Relaxed crystal structures

V2O5 (I213), relaxed in r2SCAN:
{"group": "I2_13", "cell": {"a": 8.198}, "sites": [["V", "8a", 0.0428, 0.0428, 0.0428], ["O", "8a", 0.9322, 0.9322, 0.9322], ["O", "12b", 1.0027, 0, 0.25]]}

TlVO3 (Pnma), relaxed in r2SCAN:
{"group": "Pnma", "cell": {"a": 5.208, "b": 5.891, "c": 11.978}, "sites": [["Tl", "4c", 0.3242, 0.25, 0.1039], ["V", "4c", 0.6725, 0.25, 0.6676], ["O", "4c", 0.8368, 0.25, 0.7988], ["O", "8d", 0.746, 0.0247, 0.5927]]}
